Relaxed surfaces of BeO (R3m)

Miller indices refer to the conventional cell with roughly a = 2.7 Å, c = 32.8 Å. A slab's termination, or an adsorbate's site, needn't be the most stable one. Unless it was free, the lattice is the bulk crystal's, which may come from another functional.

A (11-20) slab (40 Be and 40 O atoms), relaxed in r2SCAN:
80
Lattice="4.6577 0 0 1.5526 10.932 0 0 0 22.8318" pbc="T T F"
O 4.637 1.598 6.744
O 3.137 3.789 6.737
O 4.633 5.979 6.737
O 3.136 8.172 6.746
O 4.698 10.35 6.732
Be 4.499 0.094 6.929
Be 3.28 2.287 6.912
Be 4.494 4.477 6.913
Be 3.276 6.668 6.917
Be 4.497 8.852 6.908
Be 2.325 0.001 8.002
O 2.338 1.643 8.033
Be 0.796 2.175 7.996
O 0.778 3.827 8.03
Be 2.319 4.36 7.994
O 2.335 6.012 8.03
Be 5.451 6.545 7.997
O 5.431 8.192 8.034
Be 2.312 8.729 8.004
O 2.336 10.383 8.041
O 4.669 1.644 9.4
Be 3.114 2.181 9.414
O 3.104 3.829 9.397
Be 4.66 4.364 9.413
O 4.665 6.012 9.398
Be 3.11 6.549 9.414
O 3.101 8.198 9.401
Be 4.655 8.732 9.412
O 4.66 10.387 9.397
Be 1.557 10.928 9.418
O 2.335 1.641 10.743
Be 0.782 2.178 10.738
O 0.78 3.826 10.744
Be 2.333 4.363 10.738
O 2.332 6.011 10.744
Be 5.436 6.548 10.737
O 5.435 8.197 10.743
Be 2.33 8.731 10.739
O 2.334 10.384 10.746
Be 3.887 10.925 10.737
O 4.664 1.641 12.089
Be 3.111 2.178 12.094
O 3.109 3.826 12.088
Be 4.662 4.363 12.094
O 4.66 6.011 12.088
Be 3.108 6.548 12.094
O 3.106 8.197 12.089
Be 4.659 8.731 12.093
O 4.663 10.384 12.086
Be 1.558 10.925 12.095
O 2.34 1.644 13.432
Be 0.785 2.181 13.418
O 0.775 3.829 13.435
Be 2.331 4.364 13.419
O 2.337 6.012 13.434
Be 5.439 6.549 13.418
O 5.429 8.198 13.431
Be 2.326 8.732 13.42
O 2.331 10.387 13.435
Be 3.886 10.928 13.414
Be 4.654 0.001 14.83
O 4.667 1.643 14.799
Be 3.125 2.175 14.836
O 3.107 3.827 14.802
Be 4.647 4.36 14.838
O 4.664 6.012 14.801
Be 3.122 6.545 14.835
O 3.103 8.192 14.797
Be 4.641 8.729 14.827
O 4.665 10.383 14.791
Be 2.17 0.094 15.903
Be 0.951 2.287 15.92
Be 2.165 4.477 15.919
Be 0.947 6.668 15.914
Be 2.168 8.852 15.923
O 2.308 1.598 16.088
O 0.808 3.789 16.095
O 2.304 5.979 16.095
O 5.465 8.172 16.086
O 2.369 10.35 16.1

A (10-11) slab (25 Be and 25 O atoms), relaxed in r2SCAN with the first 16 atoms held:
50
Lattice="2.6891 0 0 -1.3445 10.9595 0 0 0 24.0673" pbc="T T F"
Be 1.345 4.527 10.079
O 1.345 1.812 10.272
Be 1.345 0.168 10.388
O 1.345 8.461 11.356
Be 1.345 6.817 11.473
O 1.345 4.101 11.666
Be 1.345 2.457 11.782
O 0 10.698 11.975
Be 0 9.05 12.092
O 0 6.336 12.285
Be 0 4.692 12.402
O 0 1.977 12.595
Be 0 0.333 12.711
O 0 8.626 13.679
Be 0 6.982 13.796
O 0 4.266 13.989
O 1.345 8.192 6.569
Be 0 8.951 6.87
O 1.345 3.805 7.076
Be 1.345 6.786 7.085
O 0 10.43 7.311
Be 1.345 2.331 7.379
Be 0 4.427 7.613
O 0 6.092 7.608
O 0 1.698 7.924
Be 1.345 10.937 7.924
O 0 8.268 9.131
Be 0 6.711 9.206
O 0 3.945 9.396
Be 0 2.321 9.461
Be 1.345 8.909 9.656
O 1.345 10.564 9.696
O 1.345 6.153 10.005
Be 0 2.646 14.062
Be 1.345 9.163 14.355
O 1.345 10.85 14.388
O 1.345 6.502 14.632
Be 1.345 4.873 14.651
Be 1.345 0.6 14.817
O 1.345 2.14 14.897
O 1.345 8.787 16.066
Be 1.345 7.085 16.214
O 1.345 4.392 16.376
Be 1.345 2.729 16.528
Be 0 9.398 16.564
Be 0 5.111 16.781
O 0 6.612 16.912
O 0 10.853 17.071
O 0 2.184 17.181
Be 0 0.69 17.272

A (10-14) slab (25 Be and 25 O atoms), relaxed in r2SCAN with the first 20 atoms held:
50
Lattice="2.6891 0 0 0 11.3644 0 0 0 25.3691" pbc="T T F"
Be 1.345 1.892 10.595
Be 0 4.207 10.744
O 0 8.319 11.19
O 1.345 10.635 11.34
O 0 1.588 11.488
Be 0 6.733 11.641
Be 1.345 9.045 11.791
Be 0 0.003 11.939
O 0 4.114 12.385
O 1.345 6.429 12.534
Be 0 2.529 12.835
Be 1.345 4.843 12.985
O 1.345 8.955 13.431
O 0 11.271 13.58
O 1.345 2.224 13.729
Be 1.345 7.37 13.881
Be 0 9.682 14.031
Be 1.345 0.639 14.179
O 1.345 4.751 14.625
O 0 7.065 14.775
O 0 7.091 6.784
Be 0 5.656 7.348
Be 1.345 7.562 7.384
O 0 2.834 7.938
O 1.345 5.165 7.975
Be 1.345 3.514 8.415
Be 0 1.455 8.552
O 1.345 7.688 8.955
O 0 9.997 9.117
O 1.345 0.952 9.2
Be 1.345 6.137 9.463
Be 0 8.501 9.534
Be 1.345 10.658 9.615
O 1.345 3.491 10.14
O 0 5.794 10.276
Be 1.345 3.151 15.112
Be 0 5.469 15.199
O 0 9.616 15.735
O 1.345 0.515 15.828
O 0 2.842 15.95
Be 1.345 10.354 16.058
Be 0 7.981 16.237
Be 0 1.282 16.472
O 0 5.39 16.905
O 1.345 7.653 16.989
Be 1.345 6.158 17.197
Be 0 3.783 17.472
O 0 1.195 18.056
O 1.345 3.447 18.201
Be 1.345 1.917 18.369
